Relaxed structures: PtTe

The outermost plane of Te on both faces of a (101) film of PtTe was replaced by O, S or Se. The film has 16 atoms in its cell. They relaxed, at the in-plane lattice that an earlier step gave it.

A (101) film of PtTe, about 14 Å thick, relaxed in PBEsol:
16
Lattice="7.8129 0 0 0 3.9385 0 0 0 24.9051" pbc="T T F"
Te 4.06 0 6.744
Pt 1.66 0 7.503
Pt 5.408 1.969 7.801
Te 7.029 0 8.308
Te 2.391 0 9.897
Pt 3.967 1.969 10.463
Pt 7.786 0 10.797
Te 5.312 0 11.534
Te 0.386 0 13.371
Pt 5.725 0 14.108
Pt 1.732 1.969 14.442
Te 3.308 0 15.008
Te 6.482 0 16.597
Pt 0.291 1.969 17.104
Pt 4.039 0 17.402
Te 1.638 0 18.161

A (101) film of PtTe, about 14 Å thick, with O for the outermost Te, relaxed in PBEsol:
16
Lattice="7.8129 0 0 0 3.9385 0 0 0 24.417" pbc="T T F"
O 4.059 0 7.299
Pt 2.081 0 7.379
Pt 5.302 1.969 7.76
Te 7.022 0 7.949
Te 2.367 0 9.804
Pt 3.925 1.969 10.375
Pt 7.718 0 10.486
Te 5.308 0 11.357
Te 0.39 0 13.06
Pt 5.794 0 13.931
Pt 1.774 1.969 14.042
Te 3.332 0 14.613
Te 6.49 0 16.468
Pt 0.397 1.969 16.656
Pt 3.617 0 17.038
O 1.64 0 17.118

A (101) film of PtTe, about 14 Å thick, with S for the outermost Te, relaxed in PBEsol:
16
Lattice="7.8129 0 0 0 3.9385 0 0 0 24.417" pbc="T T F"
S 4.091 0 6.977
Pt 1.863 0 7.335
Pt 5.351 1.969 7.654
Te 7.074 0 7.983
Te 2.382 0 9.761
Pt 3.949 1.969 10.313
Pt 7.747 0 10.515
Te 5.314 0 11.327
Te 0.385 0 13.09
Pt 5.764 0 13.902
Pt 1.75 1.969 14.104
Te 3.317 0 14.656
Te 6.437 0 16.433
Pt 0.348 1.969 16.763
Pt 3.836 0 17.082
S 1.607 0 17.44

A (101) film of PtTe, about 14 Å thick, with Se for the outermost Te, relaxed in PBEsol:
16
Lattice="7.8129 0 0 0 3.9385 0 0 0 24.417" pbc="T T F"
Se 4.077 0 6.784
Pt 1.759 0 7.308
Pt 5.384 1.969 7.621
Te 7.057 0 8.019
Te 2.387 0 9.717
Pt 3.959 1.969 10.268
Pt 7.764 0 10.533
Te 5.313 0 11.309
Te 0.385 0 13.108
Pt 5.747 0 13.884
Pt 1.739 1.969 14.149
Te 3.311 0 14.7
Te 6.454 0 16.398
Pt 0.315 1.969 16.796
Pt 3.94 0 17.109
Se 1.621 0 17.633
